Relaxed structures: I4/mcm W5Si3(110) on Fddd Sc2Te3(001)

3 cells of W5Si3(110) on 2 of Sc2Te3(001), with [1-11] along [110]; the film is strained by −0.6% and −3.1% in the plane and +1.6% along its normal. The learned potential PET-MAD placed the film on the substrate, for up to three pairs of terminations. DFT then relaxed up to 6 Å on each side of the interface, with the rest of the substrate held and the rest of the film rigid, and the same atoms of each slab alone.

The interface (32 Sc, 36 Si, 48 Te and 60 W atoms), relaxed in r2SCAN+rVV10:
176
Lattice="7.1562 0 0 -2.3794 13.4918 0 0 0 51.2" pbc="T T F"
Te 2.53 1.778 6.879
Te -0.136 4.969 6.874
Te 4.918 8.524 6.879
Te 2.253 11.715 6.874
Sc 4.773 3.379 7.424
Sc 0.006 10.125 7.424
Sc 3.577 0.004 8.921
Sc 1.194 3.374 8.922
Sc -1.191 6.75 8.921
Sc 3.582 10.12 8.922
Te 6.024 1.582 9.129
Te 3.517 5.167 9.129
Te 1.256 8.328 9.129
Te -1.251 11.912 9.129
Te 2.397 1.708 11.045
Te -0.004 5.039 11.046
Te 4.786 8.453 11.045
Te 2.384 11.785 11.046
Sc 4.773 3.376 11.115
Sc 0.005 10.121 11.115
Te 5.963 1.687 13.123
Te 3.581 5.059 13.123
Te 1.196 8.433 13.123
Te -1.187 11.805 13.123
Sc 1.194 3.373 13.151
Sc 3.583 10.119 13.151
Sc 0 0 15.19
Te 2.404 1.661 15.18
Sc 4.772 3.373 15.171
Te -0.015 5.085 15.18
Sc 2.388 6.746 15.19
Te 4.792 8.407 15.18
Sc 0.004 10.119 15.171
Te 2.373 11.83 15.18
Te 5.965 1.685 17.238
Sc 1.194 3.373 17.209
Te 3.58 5.061 17.238
Te 1.197 8.431 17.238
Sc 3.583 10.119 17.209
Te -1.188 11.806 17.238
Sc 0 0 19.333
Te 2.386 1.688 19.304
Te 0.003 5.058 19.304
Sc 2.388 6.746 19.333
Te 4.774 8.434 19.304
Te 2.391 11.804 19.304
Sc 3.578 0 21.371
Te 5.947 1.712 21.362
Sc 1.194 3.373 21.352
Te 3.598 5.034 21.362
Sc -1.19 6.746 21.371
Te 1.179 8.457 21.362
Sc 3.583 10.119 21.352
Te -1.17 11.78 21.362
Sc 0 0 23.39
Te 2.387 1.686 23.419
Te 0.001 5.06 23.419
Sc 2.388 6.746 23.39
Te 4.775 8.432 23.419
Te 2.39 11.806 23.419
Te 3.615 5.014 25.38
Te 5.994 1.669 25.48
Sc 5.959 6.749 25.503
Te 1.229 8.39 25.523
Te -1.16 11.755 25.469
Sc 1.238 13.486 25.503
Te 2.353 1.789 27.392
Sc 4.75 3.455 27.447
Sc 0.028 10.128 27.448
Sc -2.35 13.425 27.433
Te 0.007 5.013 27.513
Sc 2.485 6.587 27.484
Te 4.724 8.451 27.593
Te 2.336 11.926 27.717
Te 6.333 1.942 29.298
Te 1.064 8.198 29.342
Sc 5.698 6.513 29.549
Sc 3.568 0.547 29.686
Te 3.408 4.769 29.8
Te -0.928 11.717 29.94
W 5.181 3.212 31.533
Si 0.175 5 31.496
Si 5.735 0.404 31.63
W 2.385 6.803 31.558
Si 1.94 9.561 31.614
W 0.603 2.323 31.699
W 3.934 11.309 31.71
W 1.405 12.099 31.741
W -0.172 7.71 31.765
W 3.499 1.359 32.535
W 2.418 4.169 32.523
W 4.148 8.636 32.496
W -1.462 13.246 32.523
W 5.136 5.848 32.594
W -0.433 10.273 32.565
Si 4.44 3.521 33.942
W -0.19 3.893 33.905
W 0.637 6.119 33.921
W 6.202 1.624 33.954
Si 1.578 2.009 33.996
Si 3.141 6.501 33.955
Si -1.127 8.025 34.036
W 1.422 8.389 33.972
W 2.226 10.616 34.028
Si 4.76 10.987 33.997
Si 0.473 12.532 33.992
W 3.018 12.881 34.011
W 3.563 1.314 35.302
W 2.472 4.204 35.298
W 5.124 5.801 35.29
W 4.037 8.708 35.306
W -0.423 10.314 35.308
W -1.502 13.205 35.294
Si 0.222 4.998 36.25
Si 5.803 0.529 36.291
Si 1.803 9.487 36.3
W 0.694 2.328 36.379
W 5.318 3.209 36.371
W 2.29 6.797 36.383
W -0.246 7.679 36.379
W 3.887 11.309 36.408
W 1.348 12.201 36.394
Si 2.213 0.509 37.393
Si 3.01 2.758 37.394
Si 3.805 5.006 37.393
Si 4.602 7.255 37.394
Si 5.397 9.503 37.393
Si -0.962 11.752 37.394
W 7.061 0.059 38.417
W 4.519 0.959 38.419
W 1.497 4.557 38.417
W 6.111 5.456 38.419
W 3.09 9.054 38.417
W 0.547 9.953 38.419
Si 6.586 2.757 38.522
Si 1.022 7.255 38.522
Si 2.614 11.752 38.522
W 1.674 1.965 39.452
W 4.34 3.551 39.454
W 3.266 6.462 39.452
W -1.224 8.048 39.454
W 4.859 10.959 39.452
W 0.369 12.546 39.454
Si 3.625 1.273 40.838
W 6.188 1.633 40.811
W -0.174 3.879 40.812
Si 2.387 4.238 40.839
Si 5.218 5.77 40.838
W 0.623 6.13 40.811
W 1.418 8.377 40.812
Si 3.979 8.736 40.839
Si -0.346 10.267 40.838
W 2.216 10.627 40.811
W 3.011 12.874 40.812
Si -1.585 13.233 40.839
W 1.632 1.977 42.242
W 4.381 3.535 42.238
W 3.224 6.474 42.242
W -1.183 8.033 42.238
W 4.816 10.972 42.242
W 0.409 12.53 42.238
W 7.068 0.055 43.201
W 4.513 0.959 43.196
Si 6.585 2.756 43.24
W 1.504 4.552 43.201
W 6.105 5.456 43.196
Si 1.021 7.253 43.24
W 3.096 9.05 43.201
W 0.541 9.954 43.196
Si 2.613 11.751 43.24
Si 2.212 0.508 44.342
Si 3.009 2.753 44.346
Si 3.804 5.005 44.342
Si 4.601 7.25 44.346
Si 5.396 9.502 44.342
Si -0.963 11.747 44.346

The strained slab of I4/mcm W5Si3(110) alone (36 Si and 60 W atoms), relaxed in r2SCAN+rVV10:
96
Lattice="7.1562 0 0 -2.3794 13.4918 0 0 0 25.92" pbc="T T F"
Si 5.803 0.506 6.493
Si 0.239 5.003 6.493
Si 1.832 9.5 6.493
W 0.669 2.317 6.774
W 5.373 3.191 6.774
W 2.261 6.815 6.774
W -0.191 7.688 6.774
W 3.854 11.312 6.774
W 1.402 12.185 6.774
W 3.51 1.326 7.568
W 2.533 4.182 7.568
W 5.102 5.823 7.568
W 4.125 8.679 7.568
W -0.462 10.32 7.568
W -1.439 13.177 7.568
W 6.202 1.62 9.005
Si 1.596 1.989 9.038
Si 4.447 3.518 9.038
W -0.16 3.887 9.003
W 0.638 6.117 9.005
Si 3.188 6.486 9.038
Si -1.117 8.015 9.038
W 1.432 8.384 9.004
W 2.231 10.615 9.005
Si 4.78 10.983 9.038
Si 0.475 12.513 9.038
W 3.025 12.881 9.004
W 3.571 1.303 10.35
W 2.471 4.204 10.35
W 5.163 5.8 10.35
W 4.064 8.701 10.35
W -0.401 10.298 10.35
W -1.5 13.199 10.35
Si 5.803 0.505 11.326
Si 0.239 5.002 11.326
Si 1.831 9.499 11.326
W 0.707 2.307 11.43
W 5.336 3.201 11.43
W 2.3 6.804 11.43
W -0.228 7.698 11.43
W 3.892 11.301 11.43
W 1.364 12.195 11.43
Si 2.225 0.505 12.441
Si 3.022 2.754 12.442
Si 3.817 5.002 12.441
Si 4.614 7.251 12.442
Si 5.41 9.5 12.441
Si -0.95 11.748 12.442
W 7.074 0.056 13.465
W 4.531 0.955 13.467
W 1.51 4.553 13.465
W 6.123 5.452 13.467
W 3.102 9.05 13.465
W 0.559 9.949 13.467
Si 6.598 2.753 13.57
Si 1.034 7.251 13.57
Si 2.627 11.748 13.57
W 1.687 1.961 14.499
W 4.353 3.547 14.502
W 3.279 6.458 14.499
W -1.211 8.044 14.502
W 4.871 10.955 14.499
W 0.381 12.542 14.502
Si 3.638 1.269 15.886
W 6.2 1.629 15.859
W -0.161 3.876 15.86
Si 2.399 4.234 15.887
Si 5.23 5.766 15.886
W 0.636 6.126 15.859
W 1.431 8.373 15.86
Si 3.991 8.732 15.887
Si -0.334 10.264 15.886
W 2.228 10.623 15.859
W 3.023 12.87 15.86
Si -1.572 13.229 15.887
W 1.644 1.973 17.29
W 4.394 3.531 17.286
W 3.236 6.471 17.29
W -1.17 8.029 17.286
W 4.829 10.968 17.29
W 0.422 12.526 17.286
W 7.08 0.051 18.249
W 4.526 0.955 18.244
W 1.516 4.548 18.249
W 6.118 5.452 18.244
W 3.109 9.046 18.249
W 0.554 9.95 18.244
Si 6.597 2.752 18.288
Si 1.033 7.25 18.288
Si 2.626 11.747 18.288
Si 2.224 0.504 19.39
Si 3.021 2.749 19.394
Si 3.817 5.001 19.39
Si 4.614 7.246 19.394
Si 5.409 9.498 19.39
Si -0.95 11.743 19.394

The interface (32 Sc, 36 Si, 48 Te and 60 W atoms), relaxed in r2SCAN+rVV10:
176
Lattice="7.1562 0 0 -2.3794 13.4918 0 0 0 51.2" pbc="T T F"
Te 2.53 1.778 6.579
Te -0.136 4.969 6.574
Te 4.918 8.524 6.579
Te 2.253 11.715 6.574
Sc 4.773 3.379 7.123
Sc 0.006 10.125 7.123
Sc 3.577 0.004 8.621
Sc 1.194 3.374 8.622
Sc -1.191 6.75 8.621
Sc 3.582 10.12 8.622
Te 6.024 1.582 8.829
Te 3.517 5.167 8.829
Te 1.256 8.328 8.829
Te -1.251 11.912 8.829
Te 2.397 1.708 10.745
Te -0.004 5.039 10.745
Te 4.786 8.453 10.745
Te 2.384 11.785 10.745
Sc 4.773 3.376 10.815
Sc 0.005 10.121 10.815
Te 5.963 1.687 12.823
Te 3.581 5.059 12.823
Te 1.196 8.433 12.823
Te -1.187 11.805 12.823
Sc 1.194 3.373 12.851
Sc 3.583 10.119 12.851
Sc 0 0 14.89
Te 2.404 1.661 14.88
Sc 4.772 3.373 14.871
Te -0.015 5.085 14.88
Sc 2.388 6.746 14.89
Te 4.792 8.407 14.88
Sc 0.004 10.119 14.871
Te 2.373 11.83 14.88
Te 5.965 1.685 16.938
Sc 1.194 3.373 16.909
Te 3.58 5.061 16.938
Te 1.197 8.431 16.938
Sc 3.583 10.119 16.909
Te -1.188 11.806 16.938
Sc 0 0 19.033
Te 2.386 1.688 19.004
Te 0.003 5.058 19.004
Sc 2.388 6.746 19.033
Te 4.774 8.434 19.004
Te 2.391 11.804 19.004
Sc 3.578 0 21.071
Te 5.947 1.712 21.061
Sc 1.194 3.373 21.052
Te 3.598 5.034 21.061
Sc -1.19 6.746 21.071
Te 1.179 8.457 21.061
Sc 3.583 10.119 21.052
Te -1.17 11.78 21.061
Sc 0 0 23.09
Te 2.387 1.686 23.119
Te 0.001 5.06 23.119
Sc 2.388 6.746 23.09
Te 4.775 8.432 23.119
Te 2.39 11.806 23.119
Te 1.245 8.426 25.139
Te -1.233 11.809 25.137
Sc 3.554 0.008 25.204
Te 5.925 1.696 25.177
Te 3.622 5.051 25.18
Sc -1.165 6.738 25.204
Sc 0.008 10.117 26.993
Te 2.295 1.775 27.171
Te 0.095 4.976 27.176
Sc 2.475 6.749 27.189
Sc 4.693 13.487 27.181
Sc 4.776 3.373 27.27
Te 4.88 8.375 27.354
Te 2.285 11.869 27.358
Te -1.192 11.672 29.149
Te 1.213 8.572 29.154
Sc 3.366 0.231 29.303
Te 5.935 1.624 29.272
Te 3.618 5.115 29.273
Sc -0.979 6.531 29.301
Si 1.211 3.368 30.93
Si 2.846 7.854 31.076
Si 4.352 12.375 31.078
W 5.284 0.716 31.906
W 4.293 6.021 31.904
Si -0.774 7.838 31.936
Si 0.818 12.389 31.933
Si 4.789 3.368 32.01
W 1.31 9.639 32.041
W -1.266 10.59 32.046
W 2.673 1.624 32.053
W -0.253 5.112 32.051
W -0.112 2.481 32.948
W 2.534 4.255 32.948
W 1.448 6.976 32.969
W 4.195 8.738 32.965
W 3.003 11.489 32.964
W -1.404 13.252 32.969
Si 6.106 0.343 34.334
Si 3.474 6.393 34.333
W -1.168 6.75 34.327
W -0.362 8.98 34.335
W 0.405 11.248 34.335
W 1.211 13.478 34.326
Si 1.859 1.901 34.386
W 4.386 2.253 34.371
W 5.194 4.483 34.371
Si 0.564 4.836 34.386
Si 2.169 9.338 34.37
Si 5.029 10.892 34.371
W -0.14 2.563 35.696
W 2.563 4.173 35.696
W 1.479 7.053 35.709
W 4.146 8.67 35.715
W 3.053 11.559 35.717
W -1.435 13.175 35.709
Si 4.789 3.369 36.684
Si -0.773 7.863 36.657
Si 0.816 12.366 36.657
W 5.266 0.671 36.772
W 2.722 1.569 36.77
W -0.298 5.168 36.772
W 4.315 6.066 36.77
W 1.295 9.665 36.772
W -1.249 10.563 36.77
Si 0.416 1.119 37.794
Si 1.212 3.368 37.794
Si 2.008 5.616 37.794
Si 2.804 7.865 37.794
Si 3.601 10.114 37.794
Si 4.396 12.362 37.794
W 6.06 2.918 38.818
W 3.517 3.818 38.82
W 0.496 7.416 38.818
W 5.11 8.315 38.82
W 2.088 11.913 38.818
W -0.454 12.812 38.82
Si 3.992 1.119 38.923
Si 5.585 5.616 38.923
Si 0.021 10.113 38.923
W 6.237 0.326 39.854
W 1.748 1.913 39.855
W 0.673 4.823 39.854
W 3.34 6.41 39.855
W 2.265 9.321 39.854
W 4.933 10.907 39.855
W 3.591 -0.001 41.22
W 4.391 2.237 41.221
Si -0.213 2.584 41.224
Si 2.632 4.148 41.224
W 5.183 4.497 41.22
W -1.173 6.734 41.221
Si 1.379 7.081 41.224
Si 4.224 8.645 41.224
W -0.381 8.994 41.22
W 0.419 11.232 41.221
Si 2.972 11.578 41.224
Si -1.34 13.142 41.224
W 6.193 0.275 42.631
W 1.79 1.963 42.633
W 0.629 4.773 42.631
W 3.383 6.46 42.633
W 2.221 9.27 42.631
W 4.975 10.958 42.633
W 6.071 2.874 43.558
W 3.501 3.86 43.559
W 0.507 7.372 43.558
W 5.093 8.357 43.559
W 2.1 11.869 43.558
W -0.471 12.855 43.559
Si 3.992 1.116 43.676
Si 5.585 5.613 43.676
Si 0.021 10.11 43.676
Si 0.41 1.117 44.651
Si 2.002 5.614 44.651
Si 3.595 10.111 44.651

The strained slab of I4/mcm W5Si3(110) alone (36 Si and 60 W atoms), relaxed in r2SCAN+rVV10:
96
Lattice="7.1562 0 0 -2.3794 13.4918 0 0 0 26.88" pbc="T T F"
Si 1.219 3.368 6.605
Si 2.812 7.865 6.605
Si 4.404 12.363 6.605
Si 4.798 3.368 7.506
Si -0.766 7.865 7.506
Si 0.826 12.362 7.506
W 5.294 0.629 7.708
W 2.709 1.61 7.708
W -0.27 5.126 7.708
W 4.301 6.107 7.708
W 1.322 9.624 7.708
W -1.263 10.604 7.708
W -0.125 2.47 8.587
W 2.563 4.265 8.587
W 1.467 6.968 8.587
W 4.156 8.763 8.587
W 3.06 11.465 8.587
W -1.408 13.26 8.587
Si 6.137 0.334 10.022
Si 1.865 1.905 10.022
W 4.398 2.256 9.979
W 5.197 4.48 9.978
Si 0.574 4.831 10.022
Si 3.457 6.402 10.022
W -1.166 6.753 9.979
W -0.367 8.978 9.978
Si 2.166 9.328 10.022
Si 5.05 10.9 10.022
W 0.427 11.25 9.979
W 1.225 13.475 9.979
W -0.123 2.566 11.351
W 2.562 4.17 11.351
W 1.47 7.063 11.351
W 4.154 8.668 11.351
W 3.062 11.56 11.351
W -1.41 13.165 11.351
Si 4.797 3.368 12.309
Si -0.767 7.865 12.309
Si 0.826 12.363 12.309
W 5.274 0.671 12.416
W 2.73 1.569 12.414
W -0.29 5.168 12.416
W 4.322 6.066 12.414
W 1.302 9.665 12.416
W -1.242 10.563 12.414
Si 0.424 1.119 13.438
Si 1.219 3.368 13.438
Si 2.016 5.616 13.438
Si 2.812 7.865 13.438
Si 3.609 10.113 13.438
Si 4.404 12.362 13.438
W 6.068 2.918 14.462
W 3.525 3.817 14.464
W 0.504 7.415 14.462
W 5.117 8.315 14.464
W 2.096 11.913 14.462
W -0.447 12.812 14.464
Si 4 1.119 14.567
Si 5.592 5.616 14.567
Si 0.028 10.113 14.567
W 6.245 0.326 15.498
W 1.756 1.912 15.499
W 0.681 4.823 15.498
W 3.348 6.41 15.499
W 2.273 9.32 15.498
W 4.94 10.907 15.499
W 3.598 -0.001 16.864
W 4.399 2.237 16.865
Si -0.205 2.584 16.868
Si 2.639 4.147 16.868
W 5.191 4.497 16.864
W -1.165 6.734 16.865
Si 1.387 7.081 16.868
Si 4.232 8.645 16.868
W -0.373 8.994 16.864
W 0.427 11.231 16.865
Si 2.979 11.578 16.868
Si -1.332 13.142 16.868
W 6.201 0.275 18.275
W 1.798 1.963 18.277
W 0.637 4.772 18.275
W 3.391 6.46 18.277
W 2.229 9.27 18.275
W 4.983 10.957 18.277
W 6.079 2.874 19.202
W 3.509 3.86 19.203
W 0.515 7.372 19.202
W 5.101 8.357 19.203
W 2.107 11.869 19.202
W -0.463 12.854 19.203
Si 4 1.116 19.32
Si 5.593 5.613 19.32
Si 0.028 10.11 19.32
Si 0.418 1.117 20.295
Si 2.01 5.614 20.295
Si 3.602 10.111 20.295

The interface (32 Sc, 36 Si, 48 Te and 60 W atoms), relaxed in r2SCAN+rVV10:
176
Lattice="7.1562 0 0 -2.3794 13.4918 0 0 0 51.2" pbc="T T F"
Te 2.53 1.778 6.843
Te -0.136 4.969 6.838
Te 4.918 8.524 6.843
Te 2.253 11.715 6.838
Sc 4.773 3.379 7.388
Sc 0.006 10.125 7.388
Sc 3.577 0.004 8.885
Sc 1.194 3.374 8.886
Sc -1.191 6.75 8.885
Sc 3.582 10.12 8.886
Te 6.024 1.582 9.093
Te 3.517 5.167 9.093
Te 1.256 8.328 9.093
Te -1.251 11.912 9.093
Te 2.397 1.708 11.009
Te -0.004 5.039 11.01
Te 4.786 8.453 11.009
Te 2.384 11.785 11.01
Sc 4.773 3.376 11.079
Sc 0.005 10.121 11.079
Te 5.963 1.687 13.087
Sc 1.194 3.373 13.115
Te 3.581 5.059 13.087
Te 1.196 8.433 13.087
Sc 3.583 10.119 13.115
Te -1.187 11.805 13.087
Te 2.404 1.661 15.144
Sc 4.772 3.373 15.135
Te -0.015 5.085 15.144
Te 4.792 8.407 15.144
Sc 0.004 10.119 15.135
Te 2.373 11.83 15.144
Sc 0 0 15.154
Sc 2.388 6.746 15.154
Te 5.965 1.685 17.201
Sc 1.194 3.373 17.173
Te 3.58 5.061 17.201
Te 1.197 8.431 17.201
Sc 3.583 10.119 17.173
Te -1.188 11.806 17.201
Sc 0 0 19.297
Te 2.386 1.688 19.268
Te 0.003 5.058 19.268
Sc 2.388 6.746 19.297
Te 4.774 8.434 19.268
Te 2.391 11.804 19.268
Sc 3.578 0 21.335
Te 5.947 1.712 21.325
Sc 1.194 3.373 21.316
Te 3.598 5.034 21.325
Sc -1.19 6.746 21.335
Te 1.179 8.457 21.325
Sc 3.583 10.119 21.316
Te -1.17 11.78 21.325
Sc 0 0 23.354
Te 2.387 1.686 23.383
Te 0.001 5.06 23.383
Sc 2.388 6.746 23.354
Te 4.775 8.432 23.383
Te 2.39 11.806 23.383
Te 1.141 8.478 25.277
Te 5.935 1.728 25.378
Te 3.57 5.046 25.441
Sc 3.552 0.02 25.532
Sc 5.938 6.739 25.46
Te -1.221 11.875 25.473
Sc 7.069 0.116 27.439
Sc 4.874 3.352 27.407
Sc 2.292 6.878 27.356
Sc 0.071 10.036 27.371
Te 0.006 5.069 27.537
Te 4.746 8.476 27.464
Te 2.379 11.845 27.598
Te 2.443 1.643 27.742
Te 3.563 5.043 29.174
Te -1.294 11.756 29.193
Te 1.194 8.476 29.424
Sc -1.205 6.865 29.587
Te 5.906 1.744 29.913
Sc 1.245 13.362 29.913
Si 2.242 1.817 31.485
Si 4.658 8.577 31.484
Si 2.993 4.095 31.601
Si 3.854 6.361 31.618
Si -1.703 10.791 31.605
Si -0.839 13.084 31.636
W 4.595 2.234 32.482
W -0.033 1.413 32.554
Si -0.487 4.114 32.625
Si 1.086 8.581 32.581
Si 2.659 13.011 32.606
W 1.528 5.91 32.683
W -0.983 6.732 32.69
W 3.14 10.388 32.706
W 0.625 11.257 32.723
W 4.431 4.822 33.613
W 3.315 7.802 33.646
W 4.888 12.297 33.621
W 2.861 0.442 33.674
W 1.698 3.238 33.668
W -1.113 9.347 33.658
W 5.455 0.7 34.991
Si 0.827 1.053 35.017
Si 3.735 2.6 34.998
W 6.257 2.955 35.008
W -0.102 5.191 35.046
Si 2.451 5.576 35.027
Si 5.302 7.075 35.029
W 0.695 7.46 35.048
W 1.498 9.684 35.045
Si 4.036 10.082 35.038
Si -0.278 11.57 35.043
W 2.259 11.966 35.035
W 2.806 0.394 36.41
W 1.748 3.272 36.386
W 4.396 4.88 36.395
W 3.341 7.764 36.396
W -1.171 9.382 36.397
W 4.922 12.271 36.39
Si -0.513 4.079 37.346
Si 1.079 8.576 37.346
Si 2.672 13.073 37.346
W 4.579 2.279 37.448
W -0.985 6.776 37.448
W 0.607 11.273 37.448
W -0.034 1.381 37.451
W 1.559 5.878 37.451
W 3.151 10.375 37.451
Si 2.273 1.829 38.473
Si 3.068 4.078 38.473
Si 3.865 6.327 38.473
Si 4.66 8.575 38.473
Si -1.699 10.824 38.473
Si -0.904 13.072 38.473
W 3.783 0.031 39.49
W 0.761 3.629 39.491
W 5.375 4.528 39.49
W 2.353 8.126 39.491
W -0.189 9.025 39.49
W 3.945 12.623 39.491
Si 5.85 1.829 39.583
Si 0.286 6.326 39.583
Si 1.878 10.824 39.583
W 0.932 1.039 40.541
W 3.612 2.621 40.54
W 2.524 5.536 40.541
W 5.204 7.118 40.54
W 4.116 10.033 40.541
W -0.36 11.615 40.54
Si 2.876 0.346 41.881
W 5.452 0.714 41.896
W 6.246 2.945 41.899
Si 1.666 3.306 41.883
Si 4.468 4.843 41.881
W -0.112 5.211 41.896
W 0.682 7.443 41.899
Si 3.258 7.804 41.883
Si -1.096 9.341 41.881
W 1.48 9.708 41.896
W 2.274 11.94 41.899
Si 4.851 12.301 41.883
W 0.874 1.059 43.275
W 3.669 2.601 43.274
W 2.466 5.556 43.275
W 5.261 7.098 43.274
W 4.058 10.053 43.275
W -0.303 11.596 43.274
W 3.844 0.008 44.136
W 0.686 3.654 44.133
W 5.436 4.506 44.136
W 2.278 8.151 44.133
W -0.128 9.003 44.136
W 3.87 12.648 44.133
Si 5.848 1.826 44.389
Si 0.284 6.323 44.389
Si 1.877 10.821 44.389

The strained slab of I4/mcm W5Si3(110) alone (36 Si and 60 W atoms), relaxed in r2SCAN+rVV10:
96
Lattice="7.1562 0 0 -2.3794 13.4918 0 0 0 25.92" pbc="T T F"
Si 2.282 1.801 6.541
Si 3.874 6.298 6.541
Si -1.69 10.795 6.541
Si 3.078 4.049 6.575
Si 4.67 8.546 6.575
Si -0.894 13.043 6.575
Si -0.5 4.049 7.563
Si 1.092 8.546 7.563
Si 2.684 13.044 7.563
W -0.02 1.369 7.699
W 4.584 2.233 7.7
W 1.572 5.866 7.699
W -0.98 6.73 7.7
W 3.165 10.363 7.699
W 0.612 11.227 7.7
W 2.85 0.357 8.648
W 1.713 3.244 8.648
W 4.442 4.854 8.648
W 3.306 7.741 8.648
W -1.122 9.352 8.648
W 4.898 12.238 8.648
W 5.468 0.662 10.032
Si 0.849 1.041 10.036
Si 3.714 2.56 10.036
W 6.251 2.939 10.032
W -0.096 5.16 10.032
Si 2.441 5.538 10.036
Si 5.306 7.058 10.036
W 0.687 7.436 10.032
W 1.497 9.657 10.032
Si 4.033 10.036 10.036
Si -0.258 11.555 10.036
W 2.28 11.933 10.032
W 2.815 0.361 11.392
W 1.747 3.24 11.394
W 4.408 4.859 11.392
W 3.34 7.737 11.394
W -1.156 9.356 11.392
W 4.932 12.235 11.394
Si -0.502 4.049 12.351
Si 1.09 8.547 12.351
Si 2.682 13.044 12.351
W -0.023 1.352 12.456
W 4.59 2.249 12.454
W 1.569 5.849 12.456
W -0.974 6.747 12.454
W 3.162 10.346 12.456
W 0.618 11.244 12.454
Si 2.283 1.8 13.478
Si 3.079 4.048 13.478
Si 3.876 6.297 13.478
Si 4.671 8.546 13.478
Si -1.688 10.794 13.478
Si -0.893 13.043 13.478
W 3.794 0.002 14.495
W 0.771 3.6 14.496
W 5.386 4.499 14.495
W 2.364 8.097 14.496
W -0.178 8.996 14.495
W 3.956 12.594 14.496
Si 5.86 1.8 14.588
Si 0.296 6.297 14.588
Si 1.889 10.794 14.588
W 0.942 1.01 15.547
W 3.623 2.591 15.545
W 2.535 5.507 15.547
W 5.215 7.088 15.545
W 4.127 10.004 15.547
W -0.349 11.586 15.545
Si 2.886 0.317 16.886
W 5.463 0.684 16.902
W 6.256 2.916 16.905
Si 1.677 3.277 16.889
Si 4.479 4.814 16.886
W -0.101 5.181 16.902
W 0.692 7.413 16.905
Si 3.269 7.774 16.889
Si -1.085 9.311 16.886
W 1.491 9.679 16.902
W 2.285 11.911 16.905
Si 4.862 12.272 16.889
W 0.884 1.03 18.281
W 3.68 2.572 18.279
W 2.477 5.527 18.281
W 5.272 7.069 18.279
W 4.069 10.024 18.281
W -0.292 11.566 18.279
W 0.697 3.624 19.139
W 5.447 4.476 19.141
W 2.289 8.121 19.139
W -0.117 8.974 19.141
W 3.881 12.619 19.139
W 1.475 13.471 19.141
Si 5.859 1.797 19.394
Si 0.295 6.294 19.394
Si 1.887 10.791 19.394
